Relaxed surfaces of SnI2 (P-3m1)

Miller indices refer to the conventional cell with roughly a = 4.5 Å, c = 6.9 Å. A slab's termination, or an adsorbate's site, needn't be the most stable one. Unless it was free, the lattice is the bulk crystal's, which may come from another functional.

A (01-13) slab (16 I and 8 Sn atoms), relaxed in r2SCAN+rVV10:
24
Lattice="4.4741 0 0 -2.237 13.5854 0 0 0 30.1671" pbc="T T F"
I 2.237 2.145 7.175
Sn 2.237 13.463 8.133
I 0 11.574 9.007
I 0 5.405 9.109
Sn 2.237 3.361 9.948
I 0 1.144 10.821
I 2.237 8.695 11.159
Sn 0 6.622 12.121
I 2.237 4.567 13.008
I 0 12.019 13.165
Sn 2.237 9.956 14.063
I 0 7.878 15.018
I 0 1.744 15.149
Sn 0 13.251 16.104
I 2.237 11.188 17.002
I 2.237 5.055 17.16
Sn 0 2.999 18.047
I 2.237 0.926 19.008
I 0 8.477 19.346
Sn 2.237 6.26 20.219
I 0 4.216 21.058
I 2.237 11.633 21.16
Sn 0 9.744 22.034
I 2.237 7.477 22.992

A (10-13) slab (16 I and 8 Sn atoms), relaxed in r2SCAN+rVV10:
24
Lattice="4.4741 0 0 2.237 13.5854 0 0 0 32.8411" pbc="T T F"
I 4.475 0.608 7.386
I 4.475 11.134 9.211
Sn 2.238 0.507 9.453
I 2.238 7.432 11.04
Sn 2.238 10.72 11.541
I 4.475 0.12 11.893
I 4.475 4.075 13.004
Sn 4.475 7.218 13.263
I 4.475 10.42 13.734
I 2.237 0.72 15.304
Sn 2.237 3.939 15.312
I 2.238 7.081 15.557
I 2.237 11.117 17.284
Sn 4.474 0.674 17.529
I 4.474 3.892 17.537
I 4.474 7.778 19.107
Sn 4.473 10.979 19.579
I 2.237 0.537 19.837
I 2.236 4.492 20.948
Sn 2.236 7.478 21.3
I 2.236 10.766 21.802
Sn 4.473 4.105 23.388
I 4.473 7.064 23.63
I 2.236 4.004 25.455

A (01-12) slab (12 I and 6 Sn atoms), relaxed in r2SCAN+rVV10:
18
Lattice="4.4741 0 0 0 10.4641 0 0 0 28.32" pbc="T T F"
I 2.237 2.28 7.205
Sn 0 10.332 7.707
I 2.237 8.307 8.199
I 0 5.081 9.703
Sn 2.237 2.933 10.154
I 0 0.583 10.582
I 2.237 7.943 12.375
Sn 0 5.708 12.912
I 2.237 3.536 13.421
I 0 0.347 14.899
Sn 2.237 8.639 15.408
I 0 6.404 15.945
I 2.237 3.3 17.738
Sn 0 0.95 18.166
I 2.237 9.266 18.617
I 0 6.04 20.121
Sn 2.237 4.015 20.613
I 0 1.603 21.115
